Relaxed structures from a DFT study of interstitial Al at the Frank partial of interstitial type in Si (Fd-3m)

They can include metastable forms and reference structures, such as a clean host or a free molecule. Learned potentials proposed many of the starting structures, and made any amorphous part.

The defect in the dipole's cell (AlSi624, charge +1), relaxed in r2SCAN:
625
Lattice="20.0514 -20.3168 -0.0005 20.2121 20.3168 -0.0013 0 0 15.3992" pbc="T T T"
Si 25.354 -12.426 0.017
Si 25.368 -10.089 0.048
Si 18.649 -9.763 0.022
Si 14.156 -9.106 0.012
Si 20.896 -9.033 0.036
Si 14.159 -6.727 0.047
Si 28.117 3.323 0.047
Si 25.588 6.82 0.037
Si 18.809 9.019 0.035
Si 25.595 9.213 0.004
Si 21.055 9.776 0.016
Si 14.332 12.386 0.017
Si 27.655 -9.582 0.088
Si 27.65 -7.211 0.089
Si 20.916 -6.686 0.07
Si 29.93 -6.697 0.076
Si 23.192 -6.03 0.082
Si 16.395 -5.876 0.066
Si 29.946 -4.343 0.069
Si 23.234 -3.664 0.11
Si 16.408 -3.502 0.113
Si 25.515 -2.995 0.122
Si 11.809 -2.799 0.122
Si 18.69 -2.732 0.116
Si 21.079 2.751 0.113
Si 23.361 3.537 0.1
Si 16.475 3.597 0.129
Si 23.361 5.923 0.058
Si 16.515 5.972 0.091
Si 9.786 6.535 0.124
Si 18.793 6.667 0.07
Si 12.055 7.107 0.108
Si 12.052 9.481 0.086
Si 14.329 10.04 0.052
Si 25.413 -0.582 0.187
Si 18.749 -0.362 0.181
Si 21.034 0.379 0.172
Si 14.185 2.885 0.16
Si 9.763 4.143 0.172
Si 27.712 -0.453 0.309
Si 14.191 0.469 0.274
Si 11.923 -0.294 0.428
Si 29.251 1.305 0.411
Si 8.276 -1.327 1.472
Si 5.987 -1.129 1.601
Si 33.38 1.192 1.628
Si 33.49 -1.067 1.743
Si 5.931 1.13 1.657
Si 3.816 1.952 1.748
Si 22.04 18.354 1.742
Si 19.693 -19.146 1.765
Si 6.377 -4.741 1.847
Si 8.499 -3.615 1.846
Si 35.65 -1.902 1.783
Si 37.755 1.983 1.751
Si 22.11 16.015 1.841
Si 19.887 19.161 1.768
Si 24.112 -16.07 1.877
Si 17.55 -15.991 1.856
Si 19.747 -15.206 1.868
Si 26.443 -13.273 1.942
Si 13.115 -13.108 1.9
Si 19.751 -12.876 1.906
Si 15.297 -12.179 1.91
Si 21.988 -12.16 1.923
Si 15.297 -9.828 1.939
Si 10.826 -9.52 1.906
Si 10.864 -7.15 1.898
Si 33.301 -4.741 1.887
Si 35.582 -4.223 1.872
Si 31.074 1.609 1.871
Si 6.359 4.723 1.901
Si 33.37 4.896 1.895
Si 28.868 7.298 1.91
Si 22.209 9.04 1.943
Si 28.895 9.666 1.909
Si 24.431 9.913 1.925
Si 17.702 12.152 1.918
Si 24.431 12.269 1.89
Si 19.933 12.888 1.899
Si 13.242 13.242 1.94
Si 26.612 13.254 1.872
Si 19.916 15.221 1.859
Si 28.746 -10.483 2.019
Si 22.011 -9.827 1.958
Si 24.289 -9.22 1.977
Si 17.525 -8.996 1.953
Si 31.008 -7.569 2.018
Si 24.312 -6.861 2.003
Si 17.54 -6.637 1.989
Si 26.597 -6.273 2.021
Si 12.994 -6.003 1.977
Si 19.804 -5.877 2
Si 26.668 -3.875 2.034
Si 12.981 -3.575 2.038
Si 19.843 -3.513 2.036
Si 22.139 -2.797 2.04
Si 15.248 -2.727 2.045
Si 24.558 2.754 2.007
Si 19.919 3.529 2.032
Si 26.813 3.682 2.011
Si 31.224 3.911 1.99
Si 19.942 5.894 1.996
Si 26.753 6.114 1.976
Si 13.124 6.183 2.038
Si 22.203 6.676 1.978
Si 15.403 6.814 2.012
Si 8.699 7.461 2.035
Si 15.42 9.177 1.978
Si 17.691 9.815 1.956
Si 10.967 10.382 2.017
Si 29.026 -3.502 2.103
Si 22.195 -0.416 2.103
Si 24.49 0.346 2.136
Si 17.601 0.423 2.11
Si 17.627 2.797 2.055
Si 10.801 3.143 2.132
Si 13.085 3.781 2.075
Si 15.328 -0.337 2.17
Al 28.832 -1.107 2.321
Si 10.875 0.711 2.429
Si 8.812 -0.063 3.335
Si 5 -1.913 3.547
Si 34.54 1.966 3.524
Si 36.709 1.186 3.648
Si 7.133 1.595 3.576
Si 20.719 -18.344 3.689
Si 32.352 -1.579 3.709
Si 2.84 -1.155 3.655
Si 36.751 -1.13 3.672
Si 30.692 0.199 3.679
Si 2.808 1.156 3.67
Si 18.85 18.362 3.685
Si 20.822 -16.004 3.786
Si 23.041 -15.274 3.804
Si 16.483 -15.212 3.796
Si 23.076 -12.963 3.844
Si 16.444 -12.887 3.828
Si 18.657 -12.09 3.838
Si 11.97 -10.167 3.838
Si 7.572 -7.653 3.807
Si 9.713 -6.503 3.813
Si 5.168 -4.198 3.762
Si 9.726 -4.119 3.795
Si 32.243 -3.905 3.837
Si 7.446 3.873 3.823
Si 34.527 4.258 3.799
Si 32.148 7.797 3.83
Si 27.745 10.306 3.834
Si 21.05 12.118 3.826
Si 23.259 12.935 3.811
Si 16.607 12.959 3.836
Si 16.618 15.278 3.791
Si 23.212 15.255 3.77
Si 18.832 16.017 3.776
Si 25.358 -12.42 3.868
Si 25.375 -10.081 3.901
Si 18.665 -9.747 3.873
Si 27.662 -9.57 3.942
Si 14.137 -9.126 3.867
Si 20.916 -9.009 3.887
Si 14.15 -6.74 3.9
Si 20.948 -6.655 3.919
Si 23.234 -5.98 3.93
Si 16.39 -5.882 3.917
Si 23.38 3.534 3.931
Si 29.977 4.354 3.893
Si 23.363 5.922 3.902
Si 16.515 5.972 3.939
Si 18.794 6.667 3.917
Si 29.988 6.71 3.867
Si 25.584 6.835 3.894
Si 18.81 9.019 3.882
Si 25.591 9.224 3.858
Si 12.053 9.482 3.942
Si 21.055 9.776 3.864
Si 14.33 10.039 3.901
Si 14.334 12.385 3.865
Si 27.662 -7.194 3.953
Si 29.947 -6.702 3.994
Si 23.295 -3.597 3.955
Si 16.406 -3.506 3.962
Si 25.612 -2.929 3.964
Si 11.808 -2.798 3.972
Si 18.69 -2.733 3.963
Si 25.741 -0.506 4.02
Si 18.752 -0.363 4.023
Si 21.04 0.377 4.009
Si 21.091 2.752 3.952
Si 14.186 2.883 4.008
Si 27.976 2.949 3.974
Si 16.475 3.597 3.977
Si 9.763 4.144 4.023
Si 9.787 6.535 3.975
Si 12.055 7.107 3.96
Si 29.97 -4.347 4.053
Si 14.189 0.468 4.121
Si 11.92 -0.293 4.277
Si 28.126 0.43 4.315
Si 8.27 -1.325 5.323
Si 5.98 -1.128 5.45
Si 5.926 1.131 5.505
Si 33.701 1.167 5.495
Si 31.432 1.457 5.528
Si 19.691 -19.144 5.603
Si 35.779 -1.95 5.606
Si 33.666 -1.099 5.57
Si 3.812 1.952 5.595
Si 37.752 1.987 5.583
Si 22.035 18.357 5.585
Si 19.88 19.161 5.605
Si 24.112 -16.07 5.725
Si 17.565 -15.988 5.71
Si 19.759 -15.203 5.72
Si 13.103 -13.152 5.745
Si 10.862 -7.151 5.75
Si 6.374 -4.737 5.699
Si 35.62 -4.255 5.728
Si 8.497 -3.613 5.697
Si 33.338 4.842 5.728
Si 24.428 12.272 5.742
Si 19.934 12.888 5.746
Si 26.608 13.258 5.726
Si 19.917 15.22 5.704
Si 22.108 16.018 5.687
Si 26.445 -13.272 5.792
Si 19.761 -12.871 5.757
Si 15.287 -12.198 5.756
Si 21.996 -12.151 5.772
Si 15.292 -9.843 5.787
Si 22.021 -9.816 5.808
Si 10.819 -9.522 5.762
Si 24.298 -9.2 5.826
Si 17.522 -9.001 5.801
Si 17.541 -6.641 5.835
Si 12.991 -6.005 5.827
Si 19.808 -5.875 5.846
Si 33.333 -4.752 5.759
Si 31.211 3.76 5.761
Si 6.359 4.723 5.751
Si 19.941 5.893 5.843
Si 26.738 6.103 5.826
Si 22.203 6.673 5.825
Si 28.832 7.313 5.789
Si 22.208 9.038 5.791
Si 15.421 9.176 5.827
Si 28.885 9.677 5.772
Si 17.693 9.816 5.803
Si 24.428 9.916 5.779
Si 17.703 12.154 5.764
Si 13.256 13.234 5.796
Si 28.75 -10.479 5.871
Si 31.023 -7.583 5.899
Si 24.325 -6.836 5.855
Si 26.609 -6.236 5.876
Si 26.653 -3.826 5.907
Si 12.979 -3.576 5.887
Si 19.85 -3.511 5.879
Si 28.928 -3.196 5.948
Si 22.149 -2.79 5.882
Si 15.246 -2.729 5.893
Si 22.227 -0.413 5.909
Si 24.541 0.351 5.936
Si 17.629 2.797 5.9
Si 24.527 2.758 5.869
Si 19.923 3.528 5.874
Si 26.763 3.661 5.887
Si 13.086 3.778 5.924
Si 13.126 6.178 5.886
Si 15.404 6.812 5.861
Si 8.7 7.463 5.885
Si 10.975 10.372 5.882
Si 15.326 -0.338 6.016
Si 17.599 0.422 5.951
Si 10.801 3.141 5.982
Si 28.871 -0.731 6.324
Si 10.871 0.71 6.28
Si 8.805 -0.06 7.186
Si 30.868 0.089 7.292
Si 4.991 -1.908 7.397
Si 7.123 1.595 7.428
Si 34.658 1.965 7.446
Si 20.714 -18.344 7.536
Si 32.529 -1.581 7.522
Si 2.828 -1.154 7.505
Si 36.788 -1.14 7.532
Si 2.803 1.156 7.517
Si 36.798 1.175 7.525
Si 18.879 18.355 7.542
Si 20.829 -16.004 7.638
Si 16.479 -15.21 7.639
Si 5.164 -4.193 7.612
Si 9.725 -4.119 7.646
Si 34.525 4.257 7.638
Si 23.209 15.261 7.618
Si 18.849 16.012 7.631
Si 23.046 -15.273 7.654
Si 23.082 -12.96 7.693
Si 16.444 -12.888 7.675
Si 25.362 -12.412 7.716
Si 18.657 -12.091 7.685
Si 11.967 -10.19 7.682
Si 25.381 -10.07 7.749
Si 18.663 -9.751 7.721
Si 14.132 -9.138 7.713
Si 20.911 -9.012 7.735
Si 7.567 -7.65 7.662
Si 14.149 -6.749 7.746
Si 9.71 -6.503 7.663
Si 32.252 -3.88 7.673
Si 7.444 3.871 7.673
Si 29.97 4.236 7.69
Si 29.994 6.624 7.682
Si 25.575 6.819 7.748
Si 32.136 7.766 7.669
Si 18.809 9.019 7.731
Si 25.586 9.215 7.709
Si 21.054 9.775 7.713
Si 27.735 10.31 7.692
Si 21.048 12.118 7.675
Si 14.344 12.379 7.719
Si 16.617 12.95 7.692
Si 23.254 12.942 7.659
Si 16.639 15.265 7.655
Si 27.668 -9.555 7.789
Si 27.666 -7.174 7.799
Si 20.938 -6.661 7.768
Si 29.931 -6.603 7.806
Si 23.218 -5.983 7.781
Si 16.387 -5.887 7.763
Si 29.947 -4.199 7.846
Si 23.266 -3.606 7.812
Si 16.404 -3.509 7.808
Si 25.552 -2.903 7.832
Si 11.807 -2.799 7.822
Si 18.688 -2.736 7.806
Si 21.046 0.376 7.833
Si 21.074 2.75 7.804
Si 27.923 2.855 7.818
Si 23.352 3.53 7.793
Si 16.479 3.596 7.825
Si 23.352 5.917 7.755
Si 16.516 5.971 7.788
Si 9.787 6.531 7.824
Si 18.795 6.666 7.766
Si 12.058 7.094 7.811
Si 12.06 9.463 7.792
Si 14.334 10.034 7.752
Si 25.553 -0.476 7.938
Si 18.755 -0.365 7.854
Si 14.188 2.882 7.857
Si 9.761 4.14 7.872
Si 14.189 0.467 7.968
Si 11.921 -0.294 8.126
Si 27.797 0.31 8.122
Si 8.263 -1.323 9.172
Si 31.387 1.403 9.205
Si 5.971 -1.127 9.303
Si 33.668 1.166 9.342
Si 33.718 -1.097 9.447
Si 5.915 1.131 9.36
Si 22.037 18.355 9.446
Si 19.722 -19.147 9.47
Si 6.37 -4.73 9.549
Si 8.495 -3.61 9.546
Si 35.818 -1.947 9.475
Si 3.798 1.95 9.451
Si 37.794 1.986 9.463
Si 22.115 16.017 9.543
Si 19.883 19.159 9.472
Si 24.11 -16.072 9.578
Si 17.566 -15.988 9.555
Si 19.759 -15.203 9.567
Si 26.443 -13.274 9.64
Si 13.096 -13.171 9.585
Si 19.761 -12.873 9.604
Si 15.279 -12.208 9.601
Si 21.995 -12.154 9.62
Si 15.286 -9.852 9.633
Si 10.818 -9.534 9.603
Si 17.515 -9.009 9.648
Si 10.863 -7.159 9.594
Si 33.329 -4.748 9.597
Si 35.618 -4.252 9.574
Si 31.205 3.701 9.573
Si 6.357 4.722 9.6
Si 33.323 4.821 9.566
Si 28.845 7.265 9.611
Si 22.204 9.04 9.642
Si 28.892 9.643 9.604
Si 24.421 9.923 9.623
Si 17.708 12.148 9.62
Si 24.424 12.278 9.588
Si 19.937 12.885 9.6
Si 13.256 13.238 9.639
Si 26.602 13.267 9.576
Si 19.925 15.218 9.561
Si 28.749 -10.481 9.715
Si 22.017 -9.82 9.656
Si 24.293 -9.205 9.674
Si 31.018 -7.568 9.697
Si 24.314 -6.843 9.702
Si 17.531 -6.649 9.684
Si 26.596 -6.239 9.721
Si 12.991 -6.01 9.674
Si 19.794 -5.884 9.695
Si 26.63 -3.83 9.745
Si 12.98 -3.579 9.734
Si 19.827 -3.522 9.73
Si 22.113 -2.798 9.736
Si 15.247 -2.731 9.741
Si 24.495 2.747 9.732
Si 19.919 3.527 9.732
Si 26.749 3.624 9.732
Si 19.938 5.893 9.695
Si 26.737 6.075 9.672
Si 13.128 6.173 9.738
Si 22.198 6.674 9.678
Si 15.406 6.809 9.712
Si 8.699 7.462 9.732
Si 15.424 9.173 9.678
Si 17.696 9.811 9.657
Si 10.97 10.381 9.704
Si 28.907 -3.193 9.791
Si 22.132 -0.42 9.782
Si 24.384 0.344 9.815
Si 17.604 0.42 9.794
Si 17.627 2.795 9.753
Si 10.802 3.14 9.831
Si 13.088 3.775 9.774
Si 15.329 -0.339 9.86
Si 28.81 -0.736 10.086
Si 10.875 0.709 10.128
Si 8.809 -0.061 11.033
Si 30.827 0.11 11.014
Si 4.988 -1.909 11.254
Si 32.471 -1.577 11.339
Si 7.128 1.596 11.274
Si 34.634 1.963 11.289
Si 20.707 -18.347 11.414
Si 2.825 -1.154 11.367
Si 36.786 -1.138 11.411
Si 2.798 1.156 11.384
Si 36.778 1.176 11.376
Si 18.876 18.357 11.414
Si 20.818 -16.007 11.491
Si 23.038 -15.278 11.505
Si 16.48 -15.213 11.483
Si 23.073 -12.968 11.543
Si 16.444 -12.891 11.518
Si 18.654 -12.096 11.532
Si 11.968 -10.192 11.527
Si 7.572 -7.653 11.5
Si 9.712 -6.502 11.506
Si 5.165 -4.193 11.467
Si 9.726 -4.118 11.491
Si 32.237 -3.887 11.509
Si 7.445 3.873 11.521
Si 29.983 4.212 11.517
Si 34.526 4.258 11.477
Si 30.005 6.608 11.516
Si 32.139 7.763 11.508
Si 25.586 9.228 11.545
Si 27.743 10.305 11.521
Si 21.048 12.118 11.53
Si 23.256 12.938 11.514
Si 16.614 12.952 11.542
Si 16.635 15.268 11.502
Si 23.211 15.258 11.476
Si 18.845 16.013 11.482
Si 25.355 -12.424 11.565
Si 25.37 -10.086 11.595
Si 18.657 -9.757 11.568
Si 27.657 -9.574 11.633
Si 14.132 -9.139 11.56
Si 20.904 -9.021 11.583
Si 27.651 -7.2 11.637
Si 14.147 -6.75 11.595
Si 20.925 -6.672 11.615
Si 29.93 -6.675 11.619
Si 23.202 -6.001 11.629
Si 16.384 -5.889 11.613
Si 29.946 -4.309 11.62
Si 23.354 5.925 11.608
Si 16.516 5.97 11.641
Si 18.794 6.665 11.62
Si 25.573 6.841 11.577
Si 18.81 9.018 11.586
Si 12.055 9.476 11.629
Si 21.055 9.775 11.567
Si 14.332 10.035 11.599
Si 14.341 12.379 11.565
Si 23.239 -3.625 11.657
Si 16.399 -3.512 11.66
Si 25.52 -2.939 11.674
Si 11.81 -2.799 11.669
Si 18.679 -2.738 11.662
Si 18.726 -0.366 11.719
Si 20.997 0.376 11.705
Si 21.074 2.751 11.665
Si 27.926 2.823 11.656
Si 14.188 2.881 11.709
Si 23.359 3.539 11.659
Si 16.477 3.595 11.678
Si 9.762 4.141 11.721
Si 9.786 6.533 11.672
Si 12.056 7.103 11.654
Si 25.474 -0.51 11.754
Si 14.197 0.467 11.819
Si 27.703 0.236 11.892
Si 11.926 -0.294 11.974
Si 8.272 -1.326 13.02
Si 31.352 1.414 12.958
Si 5.983 -1.127 13.151
Si 5.93 1.131 13.209
Si 33.625 1.164 13.173
Si 19.676 -19.145 13.338
Si 35.749 -1.938 13.331
Si 33.629 -1.098 13.295
Si 3.816 1.951 13.301
Si 37.731 1.98 13.339
Si 22.029 18.357 13.307
Si 19.871 19.161 13.342
Si 24.11 -16.07 13.427
Si 17.544 -15.993 13.411
Si 19.742 -15.212 13.42
Si 13.106 -13.157 13.425
Si 15.287 -12.203 13.445
Si 10.823 -9.522 13.447
Si 10.863 -7.151 13.44
Si 33.324 -4.751 13.43
Si 6.376 -4.74 13.398
Si 35.61 -4.248 13.419
Si 8.499 -3.615 13.395
Si 31.224 3.719 13.418
Si 6.358 4.722 13.45
Si 33.334 4.832 13.401
Si 28.865 7.287 13.444
Si 28.895 9.658 13.441
Si 24.431 12.269 13.441
Si 26.611 13.255 13.422
Si 19.917 15.22 13.415
Si 22.108 16.018 13.395
Si 26.442 -13.274 13.49
Si 19.745 -12.883 13.456
Si 21.98 -12.171 13.471
Si 15.29 -9.847 13.481
Si 21.998 -9.841 13.506
Si 24.271 -9.239 13.522
Si 17.517 -9.008 13.497
Si 31.016 -7.581 13.541
Si 24.28 -6.888 13.548
Si 17.532 -6.647 13.534
Si 12.993 -6.005 13.523
Si 19.795 -5.886 13.546
Si 28.865 -3.435 13.539
Si 26.78 3.698 13.528
Si 19.94 5.893 13.549
Si 26.74 6.121 13.495
Si 22.201 6.676 13.531
Si 22.208 9.04 13.494
Si 15.42 9.177 13.529
Si 17.692 9.816 13.508
Si 24.43 9.913 13.475
Si 17.701 12.155 13.474
Si 19.932 12.888 13.452
Si 13.251 13.235 13.485
Si 28.746 -10.483 13.564
Si 26.555 -6.308 13.566
Si 26.572 -3.927 13.576
Si 12.98 -3.576 13.585
Si 19.83 -3.521 13.583
Si 22.118 -2.803 13.591
Si 15.247 -2.729 13.594
Si 22.128 -0.419 13.633
Si 17.625 2.796 13.606
Si 24.53 2.756 13.592
Si 19.916 3.528 13.586
Si 13.086 3.78 13.624
Si 13.125 6.182 13.586
Si 15.403 6.813 13.562
Si 8.698 7.46 13.582
Si 10.97 10.374 13.553
Si 28.685 -1.091 13.671
Si 15.327 -0.338 13.721
Si 24.382 0.346 13.654
Si 17.6 0.422 13.661
Si 10.801 3.141 13.681
Si 10.878 0.71 13.977
Si 30.588 -0.101 14.492
Si 8.814 -0.063 14.882
Si 5.002 -1.913 15.099
Si 7.136 1.595 15.126
Si 20.72 -18.345 15.25
Si 32.346 -1.575 15.186
Si 2.843 -1.155 15.211
Si 2.809 1.155 15.225
Si 36.678 1.18 15.25
Si 34.502 1.957 15.165
Si 20.819 -16.006 15.339
Si 16.454 -15.219 15.34
Si 5.168 -4.198 15.313
Si 9.728 -4.122 15.343
Si 32.225 -3.899 15.34
Si 36.725 -1.135 15.268
Si 34.489 4.258 15.338
Si 23.212 15.256 15.322
Si 18.831 16.018 15.334
Si 18.831 18.363 15.27
Si 23.039 -15.277 15.355
Si 23.072 -12.967 15.393
Si 16.428 -12.895 15.374
Si 18.642 -12.103 15.385
Si 11.996 -10.127 15.377
Si 7.576 -7.661 15.352
Si 9.714 -6.507 15.358
Si 7.446 3.874 15.372
Si 30.151 4.48 15.385
Si 30.09 6.794 15.368
Si 32.21 7.857 15.359
Si 27.749 10.295 15.374
Si 21.049 12.118 15.378
Si 23.258 12.936 15.361
Si 16.605 12.962 15.395
Si 16.618 15.281 15.357
